Relaxed structures: Pm-3m SrHg(110) on Fm-3m SrF2(110)

1 cell of SrHg(110) on 1 of SrF2(110), with [001] along [1-10]; the film is strained by +3.4% and +3.4% in the plane and −1.9% along its normal. The learned potential PET-MAD placed the film on the substrate, for up to three pairs of terminations. DFT then relaxed up to 6 Å on each side of the interface, with the rest of the substrate held and the rest of the film rigid, and the same atoms of each slab alone.

The interface (18 F, 5 Hg and 14 Sr atoms), relaxed in r2SCAN+rVV10:
37
Lattice="4.0827 0 0 0 5.7739 0 0 0 43.2" pbc="T T F"
F 2.042 1.354 6.645
F 2.042 4.419 6.638
Sr 0 0 6.773
Sr 2.04 2.887 8.597
F 0.001 1.447 8.685
F 0.001 4.326 8.683
Sr 4.082 0 10.722
F 2.042 1.446 10.688
F 2.042 4.326 10.686
F 0 1.444 12.743
Sr 2.041 2.887 12.743
F 0 4.33 12.743
Sr 0 0 14.784
F 2.041 1.444 14.784
F 2.041 4.33 14.784
F 0 1.444 16.826
Sr 2.041 2.887 16.826
F 0 4.33 16.826
Sr 0.001 0.002 18.854
F 2.042 1.447 18.875
F 2.042 4.332 18.874
F 0.002 1.45 20.898
Sr 2.043 2.892 20.931
F 0.002 4.332 20.902
Sr 0.003 0.01 22.887
F 2.044 1.486 22.991
F 2.044 4.304 23.005
Sr 2.048 2.906 25.177
Hg 0.013 0.185 26.031
Hg 0.015 2.42 28.078
Sr 2.058 5.28 28.42
Sr 2.059 2.396 30.982
Hg 0.017 5.283 30.982
Sr 2.061 5.282 33.683
Hg 0.013 2.395 33.762
Hg 0.009 5.281 36.32
Sr 2.055 2.394 36.453

The strained slab of Pm-3m SrHg(110) alone (5 Hg and 5 Sr atoms), relaxed in r2SCAN+rVV10:
10
Lattice="4.0827 0 0 0 5.7739 0 0 0 24" pbc="T T F"
Sr 2.067 2.458 6.649
Hg 0.025 5.345 6.817
Hg 0.026 2.458 9.275
Sr 2.068 5.344 9.377
Sr 2.068 2.457 11.998
Hg 0.026 5.344 11.998
Sr 2.07 5.343 14.699
Hg 0.022 2.456 14.778
Hg 0.018 5.342 17.336
Sr 2.064 2.455 17.469
